Relaxed structures: Fm-3m LaN(100) on R-3m CdCN2(01-12)

4 cells of LaN(100) on 3 of CdCN2(01-12), with [001] along [01-1-1]; the film is strained by +0.2% and −0.3% in the plane and +0.3% along its normal. The learned potential PET-MAD placed the film on the substrate, for up to three pairs of terminations. DFT then relaxed up to 6 Å on each side of the interface, with the rest of the substrate held and the rest of the film rigid, and the same atoms of each slab alone.

The interface (21 C, 21 Cd, 36 La and 78 N atoms), relaxed in r2SCAN+rVV10:
156
Lattice="0 5.2726 0 -10.5986 0 0 0 0 56" pbc="T T F"
N -8.829 1.879 7.487
N -5.296 1.879 7.487
N -1.763 1.879 7.487
C -8.829 0.704 7.799
C -5.296 0.704 7.799
C -1.764 0.704 7.799
Cd -10.595 3.27 7.886
Cd -7.062 3.27 7.886
Cd -3.53 3.27 7.886
N -8.83 4.783 8.136
N -5.297 4.783 8.136
N -1.764 4.783 8.136
N -7.067 3.132 10.238
N -3.534 3.132 10.238
N -0.001 3.132 10.238
C -7.066 1.978 10.646
C -3.533 1.978 10.646
C 0 1.978 10.646
Cd -8.833 4.621 10.575
Cd -5.3 4.621 10.575
Cd -1.768 4.621 10.575
N -7.065 0.822 11.053
N -3.532 0.822 11.053
N 0.001 0.822 11.053
N -8.832 4.309 12.935
N -5.299 4.309 12.935
N -1.766 4.309 12.935
Cd -7.066 0.538 13.411
Cd -3.533 0.538 13.411
Cd 0 0.538 13.411
C -8.832 3.175 13.411
C -5.299 3.175 13.411
C -1.766 3.175 13.411
N -8.832 2.04 13.887
N -5.299 2.04 13.887
N -1.766 2.04 13.887
N -7.066 0.22 15.757
N -3.533 0.22 15.757
N 0 0.22 15.757
Cd -8.832 1.722 16.233
Cd -5.299 1.722 16.233
Cd -1.766 1.722 16.233
C -7.066 4.358 16.233
C -3.533 4.358 16.233
C 0 4.358 16.233
N -7.066 3.224 16.708
N -3.533 3.224 16.708
N 0 3.224 16.708
N -8.832 1.403 18.578
N -5.299 1.403 18.578
N -1.766 1.403 18.578
C -8.832 0.269 19.054
C -5.299 0.269 19.054
C -1.766 0.269 19.054
Cd -7.066 2.905 19.054
Cd -3.533 2.905 19.054
Cd 0 2.905 19.054
N -8.832 4.407 19.53
N -5.299 4.407 19.53
N -1.766 4.407 19.53
N -7.044 2.63 21.408
N -3.539 2.568 21.427
N -0.027 2.642 21.405
C -7.034 1.47 21.804
C -0.039 1.477 21.783
Cd -8.83 4.115 21.79
C -3.538 1.44 21.936
Cd -5.229 4.09 21.936
Cd -1.852 4.091 21.919
N -7.028 0.308 22.2
N -0.047 0.308 22.161
N -3.538 0.329 22.445
N -8.849 3.933 24.151
Cd -0.009 0.103 24.415
N -5.33 3.789 24.369
N -1.749 3.817 24.357
Cd -7.093 0.092 24.469
C -8.86 2.735 24.466
C -5.384 2.612 24.743
C -1.685 2.643 24.743
N -8.863 1.58 24.838
N -5.399 1.453 25.144
N -1.664 1.488 25.149
Cd -3.522 0.002 25.248
N -3.438 0.017 27.575
La -0.816 0.109 27.64
La -3.6 2.745 27.581
La -8.805 2.784 27.581
La -6.193 0.111 27.67
N -8.675 0.089 27.822
N -0.569 3 27.833
N -5.999 2.994 27.868
N -3.466 2.709 30.028
N -0.903 0.166 30.101
La -8.804 0.137 30.221
La -3.499 0.122 30.169
N -6.098 0.169 30.175
N -8.767 2.729 30.224
La -6.166 2.769 30.229
La -0.838 2.77 30.189
N -8.781 0.142 32.878
La -6.132 0.142 32.878
N -3.482 0.142 32.878
La -0.833 0.142 32.878
La -8.781 2.778 32.878
N -6.132 2.778 32.878
La -3.482 2.778 32.878
N -0.833 2.778 32.878
La -8.781 0.142 35.532
N -6.132 0.142 35.532
La -3.482 0.142 35.532
N -0.833 0.142 35.532
N -8.781 2.778 35.532
La -6.132 2.778 35.532
N -3.482 2.778 35.532
La -0.833 2.778 35.532
N -8.781 0.142 38.185
La -6.132 0.142 38.185
N -3.482 0.142 38.185
La -0.833 0.142 38.185
La -8.781 2.778 38.185
N -6.132 2.778 38.185
La -3.482 2.778 38.185
N -0.833 2.778 38.185
La -8.781 0.142 40.839
N -6.132 0.142 40.839
La -3.482 0.142 40.839
N -0.833 0.142 40.839
N -8.781 2.778 40.839
La -6.132 2.778 40.839
N -3.482 2.778 40.839
La -0.833 2.778 40.839
N -8.781 0.142 43.492
La -6.132 0.142 43.492
N -3.482 0.142 43.492
La -0.833 0.142 43.492
La -8.781 2.778 43.492
N -6.132 2.778 43.492
La -3.482 2.778 43.492
N -0.833 2.778 43.492
La -8.78 0.141 46.087
La -3.48 0.141 46.087
La -6.13 2.777 46.087
La -0.831 2.777 46.087
N -6.133 0.146 46.169
N -0.834 0.146 46.169
N -8.783 2.782 46.169
N -3.483 2.782 46.169
N -8.777 0.136 48.521
N -3.478 0.136 48.521
N -6.128 2.772 48.521
N -0.828 2.772 48.521
La -6.131 0.141 48.615
La -0.831 0.141 48.615
La -8.78 2.778 48.615
La -3.481 2.778 48.615

The strained slab of Fm-3m LaN(100) alone (36 La and 36 N atoms), relaxed in r2SCAN+rVV10:
72
Lattice="0 5.2726 0 -10.5986 0 0 0 0 34.56" pbc="T T F"
La -6.21 0.165 6.731
La -0.91 0.165 6.731
La -8.859 2.801 6.731
La -3.56 2.801 6.731
N -8.677 0.111 6.886
N -3.377 0.11 6.886
N -6.027 2.746 6.886
N -0.728 2.747 6.886
N -6.169 0.155 9.201
N -0.87 0.155 9.201
N -8.819 2.791 9.201
N -3.519 2.791 9.2
La -8.824 0.153 9.291
La -3.525 0.153 9.291
La -6.175 2.789 9.291
La -0.875 2.789 9.291
N -8.808 0.149 11.973
La -6.158 0.149 11.973
N -3.508 0.149 11.973
La -0.859 0.149 11.973
La -8.808 2.785 11.973
N -6.158 2.785 11.973
La -3.508 2.785 11.973
N -0.859 2.785 11.973
La -8.808 0.149 14.627
N -6.158 0.149 14.627
La -3.508 0.149 14.627
N -0.859 0.149 14.627
N -8.808 2.785 14.627
La -6.158 2.785 14.627
N -3.508 2.785 14.627
La -0.859 2.785 14.627
N -8.808 0.149 17.281
La -6.158 0.149 17.281
N -3.508 0.149 17.281
La -0.859 0.149 17.281
La -8.808 2.785 17.281
N -6.158 2.785 17.281
La -3.508 2.785 17.281
N -0.859 2.785 17.281
La -8.808 0.149 19.934
N -6.158 0.149 19.934
La -3.508 0.149 19.934
N -0.859 0.149 19.934
N -8.808 2.785 19.934
La -6.158 2.785 19.934
N -3.508 2.785 19.934
La -0.859 2.785 19.934
N -8.808 0.149 22.588
La -6.158 0.149 22.588
N -3.508 0.149 22.588
La -0.859 0.149 22.588
La -8.808 2.785 22.588
N -6.158 2.785 22.588
La -3.508 2.785 22.588
N -0.859 2.785 22.588
La -8.806 0.147 25.182
La -3.506 0.147 25.182
La -6.156 2.784 25.182
La -0.857 2.784 25.182
N -6.159 0.153 25.264
N -0.86 0.153 25.264
N -8.809 2.79 25.264
N -3.51 2.79 25.264
N -8.803 0.143 27.617
N -3.504 0.143 27.617
N -6.154 2.78 27.617
N -0.855 2.78 27.617
La -6.157 0.148 27.711
La -0.857 0.148 27.711
La -8.806 2.785 27.711
La -3.507 2.785 27.711
